Relaxed structures: P42/mnm ZnF2(100) on F-43m AlAs(110)

3 cells of ZnF2(100) on 2 of AlAs(110), with [01-1] along [001]; the film is strained by +4.5% and −1.2% in the plane and −2.1% along its normal. The learned potential PET-MAD placed the film on the substrate, for up to three pairs of terminations. DFT then relaxed up to 6 Å on each side of the interface, with the rest of the substrate held and the rest of the film rigid, and the same atoms of each slab alone.

The strained slab of P42/mnm ZnF2(100) alone (48 F and 24 Zn atoms), relaxed in r2SCAN+rVV10:
72
Lattice="0 5.6672 0 -8.0146 0 0 0 0 32" pbc="T T F"
F -2.108 0.326 7.004
F -4.78 2.215 7.004
F -7.45 4.106 7.003
Zn -3.154 1.722 7.935
Zn -5.825 3.611 7.935
Zn -0.481 5.501 7.934
F -1.29 1.738 8.809
F -3.96 3.628 8.808
F -6.632 5.518 8.807
F -3.974 0.713 9.408
F -6.645 2.604 9.408
F -1.302 4.494 9.407
Zn -5.862 0.889 10.282
Zn -0.519 2.779 10.282
Zn -3.189 4.667 10.282
F -7.729 1.093 11.168
F -2.385 2.981 11.168
F -5.057 4.87 11.167
F -2.38 0.149 11.673
F -5.052 2.037 11.674
F -7.723 3.926 11.674
Zn -3.192 1.835 12.564
Zn -5.863 3.724 12.564
Zn -0.52 5.613 12.564
F -1.336 1.63 13.467
F -4.007 3.519 13.467
F -6.679 5.408 13.467
F -4.008 0.686 13.952
F -6.679 2.575 13.952
F -1.336 4.464 13.952
Zn -5.864 0.89 14.856
Zn -0.52 2.779 14.856
Zn -3.192 4.668 14.856
F -7.718 1.095 15.76
F -2.375 2.985 15.76
F -5.046 4.873 15.76
F -2.374 0.152 16.242
F -5.046 2.041 16.242
F -7.717 3.93 16.242
Zn -3.192 1.835 17.148
Zn -5.863 3.724 17.148
Zn -0.52 5.613 17.148
F -1.336 1.63 18.05
F -4.007 3.519 18.05
F -6.679 5.408 18.05
F -4.008 0.686 18.536
F -6.679 2.575 18.536
F -1.336 4.464 18.536
Zn -5.864 0.89 19.439
Zn -0.52 2.779 19.439
Zn -3.192 4.668 19.439
F -7.722 1.095 20.333
F -2.379 2.984 20.333
F -5.05 4.873 20.333
F -2.382 0.151 20.837
F -5.054 2.04 20.837
F -7.725 3.929 20.837
Zn -3.19 1.839 21.732
Zn -5.862 3.728 21.732
Zn -0.519 5.617 21.732
F -1.314 1.657 22.61
F -3.986 3.546 22.61
F -6.657 5.435 22.61
F -3.953 0.762 23.19
F -6.625 2.651 23.19
F -1.282 4.54 23.19
Zn -5.886 0.841 24.077
Zn -0.543 2.73 24.077
Zn -3.215 4.619 24.077
F -7.539 1.333 25.007
F -2.196 3.222 25.007
F -4.867 5.111 25.007
